Relaxed surfaces of La3Ga5O12 (Ia-3d)

Miller indices refer to the conventional cell with roughly a = 12.6 Å. A slab's termination, or an adsorbate's site, needn't be the most stable one. Unless it was free, the lattice is the bulk crystal's, which may come from another functional.

A (100) slab with Ga3La5O12 beyond the crystal's formula (Ga38La26O96), relaxed in PBEsol:
160
Lattice="12.6242 0 0 0 12.6242 0 0 0 28.2642" pbc="T T F"
La 0 3.156 7.885
La 6.312 9.468 7.885
O 12.201 0.932 8.212
O 0.424 5.38 8.212
O 6.736 7.244 8.212
O 5.888 11.692 8.212
O 3.523 1.269 8.878
O 9.101 5.043 8.878
O 2.789 7.581 8.878
O 9.835 11.356 8.878
O 7.794 2.365 9.102
O 4.831 3.947 9.102
O 11.143 8.677 9.102
O 1.482 10.259 9.102
La 7.899 0.036 9.395
Ga 11.061 0.051 9.418
Ga 1.563 6.261 9.418
La 4.725 6.276 9.395
La 11.037 6.348 9.395
Ga 7.876 6.363 9.418
La 1.587 12.588 9.395
Ga 4.749 12.573 9.418
Ga 3.284 3.06 9.639
Ga 9.34 3.252 9.639
Ga 3.028 9.373 9.639
Ga 9.596 9.564 9.639
O 1.337 2.662 9.654
O 11.287 3.65 9.654
O 4.975 8.974 9.654
O 7.649 9.962 9.654
O 9.891 1.29 10.134
O 2.733 5.022 10.134
O 9.045 7.602 10.134
O 3.579 11.334 10.134
O 5.956 0.643 10.666
O 6.669 5.669 10.666
O 0.357 6.955 10.666
O 12.268 11.981 10.666
La 6.312 3.156 10.763
La 0 9.468 10.763
Ga 0 3.156 10.95
Ga 6.312 9.468 10.95
O 3.838 2.707 11.407
O 8.786 3.605 11.407
O 2.474 9.019 11.407
O 10.151 9.917 11.407
O 1.86 0.41 11.868
O 10.764 5.902 11.868
O 4.452 6.722 11.868
O 8.172 12.214 11.868
O 12.001 1.878 12.127
O 0.623 4.434 12.127
O 6.935 8.19 12.127
O 5.689 10.746 12.127
Ga 6.304 0.023 12.528
Ga 0.008 6.335 12.528
Ga 6.32 6.289 12.528
Ga 12.616 12.601 12.528
Ga 3.133 1.534 12.641
La 9.427 1.591 12.569
La 3.197 4.721 12.569
Ga 9.491 4.778 12.641
Ga 3.179 7.846 12.641
La 9.509 7.903 12.569
La 3.115 11.033 12.569
Ga 9.445 11.09 12.641
O 6.933 1.868 12.915
O 5.691 4.444 12.915
O 12.003 8.18 12.915
O 0.621 10.756 12.915
O 4.435 0.345 13.221
O 8.189 5.967 13.221
O 1.877 6.657 13.221
O 10.747 12.279 13.221
O 2.492 2.755 13.886
O 10.132 3.557 13.886
O 3.82 9.067 13.886
O 8.805 9.869 13.886
La 0 3.156 14.132
Ga 6.312 3.156 14.132
Ga 0 9.468 14.132
La 6.312 9.468 14.132
O 0.401 0.664 14.378
O 12.223 5.648 14.378
O 5.911 6.976 14.378
O 6.713 11.961 14.378
O 9.123 1.279 15.043
O 3.501 5.033 15.043
O 9.813 7.591 15.043
O 2.811 11.345 15.043
O 5.024 2.535 15.349
O 7.6 3.777 15.349
O 1.288 8.847 15.349
O 11.336 10.089 15.349
Ga 1.622 0.023 15.623
Ga 4.69 6.335 15.623
Ga 11.002 6.289 15.623
Ga 7.934 12.602 15.623
La 4.747 0.041 15.695
Ga 9.445 3.148 15.736
Ga 3.179 3.164 15.736
La 7.877 6.271 15.695
La 1.565 6.353 15.695
Ga 3.133 9.476 15.736
Ga 9.491 9.46 15.736
La 11.059 12.583 15.695
O 11.346 2.533 16.137
O 1.278 3.779 16.137
O 7.59 8.845 16.137
O 5.034 10.091 16.137
O 2.746 1.296 16.396
O 9.878 5.016 16.396
O 3.566 7.608 16.396
O 9.058 11.328 16.396
O 6.761 0.682 16.858
O 5.863 5.63 16.858
O 12.175 6.994 16.858
O 0.449 11.942 16.858
Ga 0 3.156 17.314
Ga 6.312 9.468 17.314
La 6.312 3.156 17.501
La 0 9.468 17.501
O 8.825 2.8 17.598
O 3.799 3.513 17.598
O 10.111 9.112 17.598
O 2.513 9.825 17.598
O 10.758 0.423 18.13
O 1.866 5.889 18.13
O 8.178 6.735 18.13
O 4.446 12.201 18.13
Ga 6.408 0.128 18.626
O 0.494 1.819 18.61
O 12.13 4.493 18.61
Ga 6.217 6.184 18.626
Ga 12.529 6.44 18.626
O 5.818 8.131 18.61
O 6.806 10.805 18.61
Ga 0.096 12.496 18.626
Ga 9.519 1.593 18.847
Ga 3.105 4.72 18.847
Ga 9.417 7.905 18.847
Ga 3.207 11.032 18.847
La 3.192 1.569 18.869
La 9.432 4.743 18.869
La 3.12 7.881 18.869
La 9.504 11.055 18.869
O 5.521 1.675 19.162
O 7.103 4.638 19.162
O 0.791 7.987 19.162
O 11.833 10.95 19.162
O 8.2 0.367 19.386
O 4.425 5.945 19.386
O 10.737 6.679 19.386
O 1.887 12.257 19.386
O 10.4 2.732 20.052
O 2.224 3.58 20.052
O 8.536 9.045 20.052
O 4.088 9.892 20.052
La 0 3.156 20.379
La 6.312 9.468 20.379

A (100) slab with GaLa7O10 beyond the crystal's formula (Ga76La52O190), relaxed in PBEsol:
318
Lattice="17.8533 0 0 0 17.8533 0 0 0 28.2642" pbc="T T F"
La 2.237 2.196 7.885
La 11.182 2.302 7.872
La 2.187 11.15 7.871
La 11.005 11.283 7.936
O 9.911 0.448 8.209
O 0.365 0.94 8.215
O 4.105 3.473 8.213
O 12.455 4.15 8.211
O 0.95 9.278 8.206
O 9.21 9.868 8.244
O 12.997 12.464 8.224
O 3.505 12.989 8.235
O 5.95 9.851 8.783
O 10.146 15.174 8.77
O 14.993 1.083 8.891
O 7.334 3.374 8.888
O 1.066 6.04 8.874
O 12.312 7.352 8.886
O 16.234 12.313 8.875
O 3.432 16.248 8.858
O 16.106 5.095 9.109
O 8.303 6.198 9.088
O 5.069 7.077 9.124
O 15.117 8.315 9.108
O 17.258 15.122 9.104
O 14.046 16.124 9.117
O 6.265 17.128 9.154
Ga 8.906 13.702 9.272
La 7.805 1.096 9.383
Ga 16.793 1.135 9.422
Ga 5.536 3.292 9.412
La 14.54 3.376 9.399
La 3.347 5.55 9.408
Ga 12.256 5.563 9.431
Ga 1.121 7.839 9.403
La 10.021 7.801 9.386
Ga 7.747 9.983 9.397
La 16.672 10.024 9.396
Ga 14.425 12.255 9.415
Ga 3.376 14.452 9.418
La 12.313 14.558 9.412
La 1.124 16.69 9.403
Ga 10.164 16.898 9.419
La 5.444 12.049 9.52
O 12.471 1.681 9.646
Ga 8.78 4.491 9.638
Ga 17.823 4.608 9.641
Ga 4.557 8.796 9.622
Ga 13.389 8.806 9.636
O 11.73 9.89 9.636
O 0.913 11.757 9.647
Ga 17.672 13.396 9.632
Ga 4.527 17.654 9.639
O 2.838 0.906 9.66
O 9.872 2.851 9.657
O 1.635 3.5 9.651
O 3.481 10.535 9.663
Ga 13.564 17.847 9.665
O 10.595 12.499 9.754
O 5.492 1.561 10.085
O 16.841 2.844 10.131
O 10.55 5.499 10.14
O 2.831 7.886 10.115
O 14.392 10.555 10.143
O 1.672 14.418 10.139
O 7.596 11.628 10.201
O 11.839 16.917 10.189
O 4.779 14.087 10.621
O 5.17 4.613 10.679
O 13.598 5.18 10.675
O 17.647 8.22 10.66
O 8.187 8.678 10.667
O 14.118 13.59 10.694
O 8.774 17.176 10.661
O 17.166 17.645 10.667
La 6.698 6.664 10.761
La 15.607 6.706 10.761
La 15.628 15.62 10.76
Ga 2.234 2.204 10.946
Ga 11.178 2.259 10.944
La 6.763 15.655 10.883
Ga 2.186 11.159 10.955
Ga 11.189 11.173 10.966
O 8.733 14.203 11.254
O 8.129 4.629 11.405
O 17.69 5.259 11.407
O 13.547 8.149 11.406
O 5.241 8.761 11.39
O 17.063 13.551 11.406
O 4.654 17.032 11.419
O 14.219 17.691 11.431
O 7.892 1.608 11.86
O 14.418 2.861 11.876
O 2.857 5.471 11.874
O 10.529 7.909 11.865
O 16.826 10.535 11.87
O 5.42 11.773 11.936
O 11.794 14.433 11.88
O 1.618 16.83 11.873
O 10.707 0.922 12.129
O 0.889 1.763 12.129
O 3.583 2.67 12.122
O 11.63 3.597 12.131
O 1.761 9.809 12.13
O 9.817 10.69 12.117
O 2.692 12.509 12.109
O 12.523 11.627 12.168
Ga 8.946 0.008 12.516
Ga 4.488 4.462 12.532
Ga 13.402 4.497 12.534
Ga 8.904 8.912 12.52
Ga 17.837 8.9 12.523
La 7.823 12.289 12.475
La 1.09 14.52 12.549
Ga 10.048 14.53 12.54
Ga 17.836 17.844 12.528
La 5.59 1.092 12.564
Ga 7.8 3.304 12.639
La 16.715 3.387 12.567
Ga 1.16 5.584 12.644
La 10.008 5.611 12.566
La 3.387 7.776 12.576
Ga 12.224 7.81 12.642
La 14.519 10.019 12.585
Ga 4.482 13.416 12.552
Ga 13.421 13.404 12.563
Ga 3.31 16.719 12.644
La 12.326 16.714 12.598
Ga 14.527 1.17 12.656
Ga 5.594 10.06 12.657
Ga 16.716 12.231 12.65
O 15.155 5.345 12.916
O 5.341 6.216 12.917
O 8.044 7.16 12.921
O 16.094 8.044 12.916
O 6.23 14.28 12.918
O 14.276 15.159 12.918
O 16.983 16.094 12.918
O 7.168 16.96 12.899
O 16.289 1.083 13.238
O 6.039 3.378 13.226
O 12.309 6.048 13.223
O 1.086 7.345 13.218
O 7.355 10.001 13.209
O 3.391 14.953 13.212
O 10 16.285 13.18
O 14.972 12.314 13.26
O 9.658 13.225 13.82
O 3.712 0.184 13.883
O 13.212 0.763 13.904
O 9.113 3.718 13.882
O 0.753 4.266 13.889
O 12.635 9.119 13.893
O 4.27 9.659 13.893
O 0.206 12.644 13.87
La 2.232 2.227 14.132
La 11.158 2.253 14.132
Ga 6.695 6.694 14.132
Ga 15.622 6.694 14.132
La 2.232 11.158 14.132
La 11.158 11.176 14.132
Ga 6.688 15.621 14.149
Ga 15.629 15.621 14.115
O 0.751 0.184 14.381
O 9.105 0.763 14.36
O 13.204 3.718 14.382
O 3.71 4.266 14.375
O 9.682 9.119 14.371
O 0.193 9.659 14.371
O 4.258 12.644 14.394
O 12.659 13.225 14.444
O 6.027 1.083 15.027
O 16.277 3.378 15.039
O 10.008 6.048 15.041
O 3.378 7.345 15.046
O 7.345 12.314 15.004
O 14.961 10.001 15.055
O 1.072 14.953 15.052
O 12.317 16.285 15.084
O 7.162 5.345 15.348
O 16.976 6.216 15.347
O 14.273 7.16 15.343
O 6.222 8.044 15.348
O 16.087 14.28 15.346
O 8.041 15.159 15.347
O 5.334 16.094 15.347
O 15.149 16.96 15.365
Ga 7.79 1.17 15.608
Ga 14.517 3.304 15.625
Ga 3.303 5.584 15.621
Ga 10.093 7.81 15.622
Ga 16.723 10.06 15.607
Ga 5.6 12.231 15.614
Ga 1.153 16.719 15.62
Ga 13.371 0.008 15.748
La 16.726 1.092 15.7
La 5.601 3.387 15.698
Ga 8.915 4.497 15.73
Ga 17.829 4.462 15.733
La 12.308 5.611 15.699
La 1.077 7.776 15.688
Ga 4.48 8.9 15.741
Ga 13.413 8.912 15.744
La 7.798 10.019 15.679
Ga 8.896 13.404 15.701
Ga 17.835 13.416 15.712
La 3.374 14.52 15.715
Ga 12.268 14.53 15.724
La 9.99 16.714 15.667
Ga 4.481 17.844 15.736
La 14.493 12.289 15.789
O 11.61 0.922 16.135
O 3.575 1.763 16.135
O 0.88 2.67 16.142
O 10.686 3.597 16.133
O 2.702 9.809 16.134
O 12.5 10.69 16.147
O 9.794 11.627 16.096
O 1.771 12.509 16.155
O 16.897 11.773 16.328
O 14.424 1.608 16.404
O 7.899 2.861 16.388
O 1.606 5.471 16.391
O 11.788 7.909 16.399
O 5.49 10.535 16.394
O 10.523 14.433 16.384
O 2.845 16.83 16.392
O 17.663 17.032 16.846
O 8.098 17.691 16.833
O 14.187 4.629 16.86
O 4.626 5.259 16.857
O 8.77 8.149 16.858
O 17.076 8.761 16.874
O 5.253 13.551 16.858
O 13.584 14.203 17.01
Ga 2.229 2.204 17.319
Ga 11.138 2.259 17.32
Ga 2.277 11.159 17.309
Ga 11.128 11.173 17.298
La 15.554 15.655 17.381
La 6.71 6.706 17.503
La 15.618 6.664 17.503
La 6.689 15.62 17.504
O 17.146 4.613 17.585
O 8.719 5.18 17.589
O 4.669 8.22 17.604
O 14.129 8.678 17.597
O 8.199 13.59 17.57
O 17.538 14.087 17.643
O 13.542 17.176 17.603
O 5.151 17.645 17.597
O 5.476 2.844 18.133
O 11.767 5.499 18.124
O 1.632 7.886 18.149
O 7.924 10.555 18.121
O 14.72 11.628 18.063
O 2.792 14.418 18.125
O 10.478 16.917 18.075
O 16.824 1.561 18.18
O 11.721 12.499 18.51
O 1.625 0.906 18.605
O 9.846 1.681 18.618
O 12.445 2.851 18.607
O 2.828 3.5 18.614
Ga 13.536 4.491 18.626
Ga 4.494 4.608 18.624
Ga 8.928 8.806 18.628
Ga 17.76 8.796 18.642
O 10.586 9.89 18.629
O 0.982 10.535 18.602
O 3.55 11.757 18.617
Ga 4.645 13.396 18.632
Ga 17.79 17.654 18.626
Ga 8.752 17.847 18.6
La 16.872 12.049 18.744
Ga 5.524 1.135 18.842
Ga 10.061 5.563 18.833
Ga 7.892 12.255 18.849
Ga 1.087 14.452 18.846
Ga 12.153 16.898 18.845
La 14.511 1.096 18.881
Ga 16.781 3.292 18.852
La 7.776 3.376 18.866
La 1.116 5.55 18.856
Ga 3.342 7.839 18.861
La 12.295 7.801 18.878
La 5.644 10.024 18.868
Ga 14.57 9.983 18.867
La 10.003 14.558 18.852
La 3.339 16.69 18.861
Ga 13.41 13.702 18.993
O 17.248 7.077 19.141
O 8.271 16.124 19.147
O 16.051 17.128 19.11
O 6.21 5.095 19.155
O 14.014 6.198 19.177
O 7.2 8.315 19.156
O 5.058 15.122 19.161
O 7.323 1.083 19.373
O 14.983 3.374 19.376
O 3.398 6.04 19.39
O 10.004 7.352 19.378
O 6.082 12.313 19.389
O 1.032 16.248 19.406
O 16.366 9.851 19.481
O 12.171 15.174 19.494
O 4.099 0.94 20.05
O 13.107 9.868 20.02
O 9.32 12.464 20.04
O 0.959 12.989 20.029
O 12.406 0.448 20.055
O 0.358 3.473 20.051
O 9.861 4.15 20.053
O 3.513 9.278 20.058
La 11.312 11.283 20.328
La 2.226 2.196 20.379
La 11.134 2.302 20.392
La 2.276 11.15 20.394

A (100) slab with Ga3La7O12 beyond the crystal's formula (Ga78La52O192), relaxed in PBEsol:
322
Lattice="17.8533 0 0 0 17.8533 0 0 0 28.2642" pbc="T T F"
Ga 15.622 15.622 7.583
La 2.232 2.249 7.874
La 11.176 2.243 7.867
La 2.214 11.147 7.867
La 11.158 11.141 7.874
O 9.909 0.359 8.198
O 0.356 0.925 8.24
O 4.099 3.499 8.213
O 12.453 4.106 8.214
O 0.937 9.284 8.214
O 9.291 9.891 8.213
O 13.034 12.465 8.24
O 3.481 13.031 8.198
O 15.001 1.041 8.857
O 7.334 3.382 8.879
O 1.072 6.064 8.882
O 12.318 7.326 8.882
O 6.056 10.008 8.879
O 16.242 12.349 8.857
O 10.015 14.979 8.885
O 3.375 16.264 8.885
O 17.031 15.16 8.993
O 14.212 16.083 8.993
O 16.105 5.082 9.105
O 8.304 6.207 9.097
O 5.086 7.183 9.097
O 15.138 8.308 9.105
O 7.173 14.012 9.083
O 6.217 17.231 9.083
La 7.8 1.099 9.376
Ga 16.785 1.134 9.446
Ga 5.535 3.321 9.413
La 14.539 3.363 9.39
Ga 12.253 5.529 9.421
La 3.366 5.618 9.386
La 10.024 7.772 9.386
Ga 1.137 7.861 9.421
La 16.704 10.027 9.39
Ga 7.855 10.069 9.413
La 5.59 12.291 9.376
Ga 14.459 12.256 9.446
Ga 3.274 14.455 9.386
La 12.255 14.462 9.426
La 1.135 16.782 9.426
Ga 10.116 16.789 9.386
O 12.47 1.632 9.648
O 9.873 2.823 9.645
Ga 8.778 4.483 9.627
Ga 17.832 4.626 9.631
Ga 13.412 8.764 9.631
Ga 4.612 8.907 9.627
O 3.517 10.567 9.645
O 0.92 11.758 9.648
Ga 17.668 13.424 9.604
Ga 8.892 13.531 9.622
Ga 4.498 17.712 9.622
Ga 13.576 17.819 9.604
O 2.817 0.934 9.654
O 1.628 3.526 9.65
O 11.762 9.864 9.65
O 10.573 12.456 9.654
O 1.504 14.45 10.026
O 11.886 16.793 10.026
O 5.489 1.613 10.126
O 16.821 2.834 10.149
O 10.549 5.481 10.135
O 2.841 7.909 10.135
O 14.422 10.556 10.149
O 7.901 11.777 10.126
O 4.614 14.101 10.645
O 8.776 17.142 10.645
O 5.169 4.665 10.66
O 13.598 5.162 10.67
O 17.645 8.228 10.67
O 8.221 8.725 10.66
O 14.106 13.614 10.7
La 6.695 15.622 10.719
O 17.137 17.63 10.7
La 6.695 6.695 10.753
La 15.622 6.695 10.763
Ga 11.172 2.233 10.94
Ga 2.218 11.157 10.94
Ga 2.23 2.243 10.951
Ga 11.16 11.147 10.951
La 15.622 15.622 10.956
O 8.132 4.629 11.399
O 17.683 5.258 11.406
O 13.56 8.132 11.406
O 5.258 8.761 11.399
O 17.056 13.586 11.39
O 8.759 14.187 11.393
O 4.631 17.057 11.393
O 14.188 17.658 11.39
O 7.915 1.603 11.856
O 14.409 2.845 11.865
O 2.856 5.488 11.865
O 10.534 7.902 11.865
O 16.834 10.545 11.865
O 5.475 11.787 11.856
O 11.785 14.425 11.875
O 1.605 16.818 11.875
O 10.719 0.867 12.115
O 0.888 1.765 12.133
O 3.58 2.696 12.127
O 11.62 3.571 12.134
O 1.77 9.819 12.134
O 9.81 10.694 12.127
O 12.502 11.625 12.133
O 2.671 12.523 12.115
Ga 4.486 4.478 12.523
Ga 13.398 4.483 12.531
Ga 8.904 8.912 12.523
Ga 17.845 8.907 12.531
Ga 4.466 13.408 12.507
Ga 8.924 17.835 12.507
Ga 17.84 0.002 12.557
La 5.602 1.087 12.551
Ga 14.516 1.153 12.634
Ga 7.802 3.301 12.631
La 16.71 3.388 12.576
Ga 1.16 5.595 12.638
La 10.005 5.6 12.566
La 3.385 7.79 12.566
Ga 12.23 7.795 12.638
La 14.533 10.002 12.576
Ga 5.588 10.089 12.631
Ga 16.728 12.237 12.634
La 7.788 12.303 12.551
Ga 13.404 13.388 12.557
La 1.096 14.514 12.579
Ga 10.077 14.519 12.635
Ga 3.313 16.725 12.635
La 12.294 16.729 12.579
O 15.149 5.343 12.919
O 5.346 6.223 12.911
O 8.044 7.167 12.911
O 16.094 8.047 12.919
O 6.216 14.268 12.867
O 7.174 16.975 12.867
O 14.268 15.157 12.976
O 16.975 16.086 12.976
O 16.273 1.071 13.226
O 6.04 3.378 13.214
O 12.308 6.033 13.22
O 1.082 7.357 13.22
O 7.35 10.012 13.214
O 14.971 12.319 13.226
O 3.381 14.964 13.223
O 10.009 16.279 13.223
O 3.711 0.193 13.875
O 13.204 0.735 13.884
O 9.115 3.703 13.884
O 0.749 4.279 13.886
O 12.641 9.111 13.886
O 4.275 9.687 13.884
O 0.186 12.655 13.884
O 9.679 13.197 13.875
La 11.158 2.237 14.132
La 2.232 2.25 14.132
Ga 6.695 6.695 14.128
Ga 15.622 6.695 14.136
La 11.158 11.14 14.132
La 2.232 11.153 14.132
Ga 6.695 15.622 14.059
Ga 15.622 15.622 14.206
O 0.753 0.193 14.389
O 9.112 0.735 14.381
O 13.201 3.703 14.38
O 3.715 4.279 14.378
O 9.675 9.111 14.378
O 0.189 9.687 14.38
O 4.278 12.655 14.381
O 12.637 13.197 14.389
O 6.044 1.071 15.038
O 10.009 6.033 15.044
O 3.381 7.357 15.044
O 7.346 12.319 15.038
O 1.083 14.964 15.042
O 12.307 16.279 15.042
O 16.276 3.378 15.051
O 14.967 10.012 15.051
O 7.167 5.343 15.345
O 6.223 8.047 15.345
O 8.048 15.157 15.288
O 5.342 16.086 15.288
O 16.971 6.223 15.353
O 14.273 7.167 15.353
O 16.1 14.268 15.397
O 15.143 16.975 15.397
Ga 7.801 1.153 15.63
Ga 14.514 3.301 15.633
Ga 3.303 5.595 15.626
Ga 10.087 7.795 15.626
Ga 16.729 10.089 15.633
Ga 5.589 12.237 15.63
Ga 12.239 14.519 15.63
Ga 1.151 16.725 15.63
Ga 4.477 0.002 15.708
La 16.715 1.087 15.713
La 5.607 3.388 15.688
Ga 8.918 4.483 15.734
Ga 17.831 4.478 15.741
La 12.312 5.6 15.698
La 1.078 7.79 15.698
Ga 4.472 8.907 15.734
Ga 13.413 8.912 15.741
La 7.783 10.002 15.688
La 14.529 12.303 15.713
Ga 8.913 13.388 15.708
La 3.368 14.514 15.686
La 10.022 16.729 15.686
Ga 17.851 13.408 15.758
Ga 13.392 17.835 15.758
O 11.598 0.867 16.149
O 3.576 1.765 16.132
O 0.883 2.696 16.137
O 10.697 3.571 16.13
O 2.693 9.819 16.13
O 12.507 10.694 16.137
O 9.814 11.625 16.132
O 1.792 12.523 16.149
O 14.402 1.603 16.408
O 7.907 2.845 16.399
O 1.607 5.488 16.4
O 11.783 7.902 16.4
O 5.483 10.545 16.399
O 16.842 11.787 16.408
O 10.532 14.425 16.389
O 2.858 16.818 16.389
O 14.185 4.629 16.866
O 4.634 5.258 16.858
O 8.756 8.132 16.858
O 17.059 8.761 16.866
O 5.261 13.586 16.874
O 13.558 14.187 16.872
O 17.686 17.057 16.872
O 8.129 17.658 16.874
Ga 2.233 2.243 17.314
Ga 11.145 2.233 17.324
Ga 11.157 11.147 17.314
Ga 2.245 11.157 17.324
La 6.695 15.622 17.308
La 6.695 6.695 17.501
La 15.622 6.695 17.511
La 15.622 15.622 17.545
O 17.148 4.665 17.605
O 8.718 5.162 17.595
O 4.672 8.228 17.595
O 14.095 8.725 17.605
O 8.21 13.614 17.564
O 17.703 14.101 17.62
O 13.54 17.142 17.62
O 5.18 17.63 17.564
O 16.828 1.613 18.138
O 5.495 2.834 18.116
O 11.768 5.481 18.129
O 1.622 7.909 18.129
O 7.895 10.556 18.116
O 14.415 11.777 18.138
O 2.96 14.45 18.238
O 10.43 16.793 18.238
O 1.647 0.934 18.61
O 9.847 1.632 18.617
O 12.444 2.823 18.619
O 2.836 3.526 18.614
Ga 13.538 4.483 18.637
Ga 4.485 4.626 18.633
Ga 8.905 8.764 18.633
Ga 17.705 8.907 18.637
O 10.554 9.864 18.614
O 0.946 10.567 18.619
O 3.543 11.758 18.617
O 11.743 12.456 18.61
Ga 13.424 13.531 18.643
Ga 17.819 17.712 18.643
Ga 4.649 13.424 18.66
Ga 8.741 17.819 18.66
Ga 5.532 1.134 18.818
Ga 10.063 5.529 18.844
Ga 3.327 7.861 18.844
Ga 7.858 12.256 18.818
La 10.061 14.462 18.838
La 3.329 16.782 18.838
La 14.516 1.099 18.888
Ga 16.782 3.321 18.852
La 7.777 3.363 18.874
La 1.098 5.618 18.878
La 12.292 7.772 18.878
La 5.613 10.027 18.874
Ga 14.462 10.069 18.852
La 16.727 12.291 18.888
Ga 1.19 14.455 18.878
Ga 12.2 16.789 18.878
O 6.211 5.082 19.159
O 14.013 6.207 19.167
O 17.231 7.183 19.167
O 7.179 8.308 19.159
O 15.144 14.012 19.181
O 16.099 17.231 19.181
O 5.285 15.16 19.271
O 8.105 16.083 19.271
O 7.315 1.041 19.408
O 14.982 3.382 19.386
O 3.391 6.064 19.382
O 9.999 7.326 19.382
O 16.261 10.008 19.386
O 6.075 12.349 19.408
O 12.302 14.979 19.379
O 1.088 16.264 19.379
O 4.108 0.925 20.024
O 9.282 12.465 20.024
O 12.407 0.359 20.067
O 0.364 3.499 20.051
O 9.864 4.106 20.05
O 3.526 9.284 20.05
O 13.026 9.891 20.051
O 0.983 13.031 20.067
La 2.231 2.249 20.39
La 11.141 2.243 20.397
La 2.249 11.147 20.397
La 11.159 11.141 20.39
Ga 6.695 15.622 20.681
